Relaxed surfaces of Cd2Ti4N3 (P-6m2)

Miller indices refer to the conventional cell with roughly a = 3.0 Å, c = 29.1 Å. A slab's termination, or an adsorbate's site, needn't be the most stable one. Unless it was free, the lattice is the bulk crystal's, which may come from another functional.

A (0001) slab (4 Cd, 6 N and 8 Ti atoms), relaxed in r2SCAN with the first 13 atoms held:
18
Lattice="3.0236 0 0 -1.5118 2.6185 0 0 0 41.0986" pbc="T T F"
Ti 0 0 12.295
N 1.512 0.873 13.382
Ti 0 1.746 14.599
N 0 0 15.832
Ti 1.512 0.873 17.072
N 0 1.746 18.287
Ti 0 0 19.371
Cd 1.512 0.873 21.819
Ti 0 0 24.266
N 0 1.746 25.35
Ti 1.512 0.873 26.565
N 0 0 27.805
Ti 0 1.746 29.039
Cd 0 0 7.183
Cd 0 1.746 9.871
N 1.512 0.873 30.257
Ti 0 0 31.351
Cd 0 1.746 33.779

A (10-10) slab (16 Cd, 24 N and 32 Ti atoms), relaxed in r2SCAN with the first 44 atoms held:
72
Lattice="3.0236 0 0 0 28.9373 0 0 0 29.5384" pbc="T T F"
N 1.512 3.531 11.714
Ti 1.512 7.22 11.714
Ti 1.512 21.717 11.714
N 1.512 25.406 11.714
Cd 0 0 12.587
Ti 0 4.747 12.587
N 0 8.437 12.587
N 0 20.5 12.587
Ti 0 24.191 12.587
Ti 1.512 2.447 13.46
N 1.512 5.987 13.46
Ti 1.512 9.524 13.46
Cd 1.512 14.469 13.46
Ti 1.512 19.414 13.46
N 1.512 22.951 13.46
Ti 1.512 26.49 13.46
N 0 3.531 14.333
Ti 0 7.22 14.333
Cd 0 11.93 14.333
Cd 0 17.007 14.333
Ti 0 21.717 14.333
N 0 25.406 14.333
Cd 1.512 0 15.206
Ti 1.512 4.747 15.206
N 1.512 8.437 15.206
N 1.512 20.5 15.206
Ti 1.512 24.191 15.206
Ti 0 2.447 16.078
N 0 5.987 16.078
Ti 0 9.524 16.078
Cd 0 14.469 16.078
Ti 0 19.414 16.078
N 0 22.951 16.078
Ti 0 26.49 16.078
N 1.512 3.531 16.951
Ti 1.512 7.22 16.951
Cd 1.512 11.93 16.951
Cd 1.512 17.007 16.951
Ti 1.512 21.717 16.951
N 1.512 25.406 16.951
Ti 0 4.747 17.824
N 0 8.437 17.824
N 0 20.5 17.824
Ti 0 24.191 17.824
Cd 0 0 7.366
Ti 1.512 2.529 8.402
Ti 1.512 26.408 8.402
N 0 3.661 9.046
N 0 25.276 9.046
Cd 1.512 0 10.01
Ti 1.512 4.779 10.109
Ti 1.512 24.158 10.109
Ti 0 2.445 10.808
N 0 6.083 10.805
N 0 22.855 10.805
Ti 0 26.492 10.808
N 1.512 5.884 18.728
Ti 1.512 9.54 18.739
Ti 1.512 19.397 18.739
N 1.512 23.054 18.728
Cd 1.512 14.469 18.997
Ti 0 7.187 19.423
Ti 0 21.75 19.423
Cd 0 11.978 19.611
Cd 0 16.959 19.611
N 1.512 8.292 20.481
N 1.512 20.645 20.481
Ti 0 9.417 21.139
Ti 0 19.521 21.139
Cd 0 14.469 21.929
Cd 1.512 11.707 22.304
Cd 1.512 17.231 22.304

A (10-13) slab (20 Cd, 30 N and 40 Ti atoms), relaxed in r2SCAN with the first 60 atoms held:
90
Lattice="3.0236 0 0 1.5118 29.9846 0 0 0 31.7164" pbc="T T F"
N 3.024 24.976 11.68
Ti 3.024 18.736 11.795
Ti 3.024 6.053 11.97
Cd 1.512 16.185 12.007
Ti 1.512 3.437 12.164
Ti 1.512 23.574 12.204
Ti 3.024 0.99 12.404
N 3.024 22.149 12.722
Cd 1.512 13.277 13.027
N 1.512 6.999 13.131
Cd 3.024 10.599 13.204
Ti 1.512 20.73 13.241
N 3.024 4.406 13.331
Cd 1.512 28.155 13.448
N 1.512 1.807 13.531
Ti 3.024 25.565 13.649
N 3.024 19.327 13.764
N 1.512 24.29 14.207
Ti 3.024 7.819 14.258
Ti 1.512 18.05 14.322
Ti 1.512 5.367 14.497
Cd 3.024 15.499 14.534
Ti 3.024 2.751 14.691
Ti 3.024 22.888 14.731
Ti 1.512 0.304 14.931
N 1.512 21.463 15.249
Cd 3.024 12.591 15.554
N 3.024 6.313 15.658
Cd 1.512 9.913 15.731
Ti 3.024 20.044 15.768
N 1.512 3.72 15.859
Cd 3.024 27.469 15.975
N 3.024 1.121 16.058
Ti 1.512 24.879 16.176
N 1.512 18.641 16.292
N 3.024 23.604 16.734
Ti 1.512 7.133 16.785
Ti 3.024 17.364 16.849
Ti 3.024 4.681 17.024
Cd 1.512 14.813 17.061
Ti 1.512 2.065 17.218
Ti 1.512 22.202 17.258
Ti 1.512 29.602 17.458
N 3.024 20.777 17.776
Cd 1.512 11.905 18.081
N 1.512 5.627 18.185
Cd 3.024 9.227 18.258
Ti 1.512 19.358 18.295
N 3.024 3.033 18.386
Cd 1.512 26.783 18.502
N 1.512 0.435 18.585
Ti 3.024 24.193 18.703
N 3.024 17.955 18.819
Ti 3.024 6.447 19.312
N 1.512 22.918 19.261
Ti 1.512 16.677 19.376
Ti 1.512 3.995 19.551
Cd 3.024 14.126 19.588
Ti 3.024 1.379 19.745
Ti 3.024 21.516 19.785
Ti 3.024 2.41 7.649
Cd 1.512 29.421 8.233
N 1.512 3.363 8.491
Ti 3.024 26.808 8.745
N 1.512 25.547 9.081
Ti 1.512 1.678 9.833
Ti 3.024 4.138 9.805
Ti 3.024 24.199 9.817
N 1.512 22.768 10.195
N 1.512 5.206 10.808
Ti 3.024 21.46 10.854
Cd 3.024 28.871 10.901
N 3.024 2.511 11.026
Ti 1.512 26.276 11.102
N 1.512 19.975 11.198
N 1.512 20.181 20.364
N 3.024 4.926 20.697
Ti 3.024 18.742 20.688
Cd 1.512 8.545 20.82
Cd 3.024 11.281 20.806
N 1.512 2.223 20.901
N 1.512 17.383 21.405
Ti 3.024 16.128 21.744
Ti 3.024 3.284 21.904
Ti 1.512 5.742 21.906
Cd 1.512 13.631 22.443
N 1.512 4.029 23.223
Cd 1.512 10.491 23.374
Cd 3.024 7.842 23.477
Ti 3.024 4.944 24.094
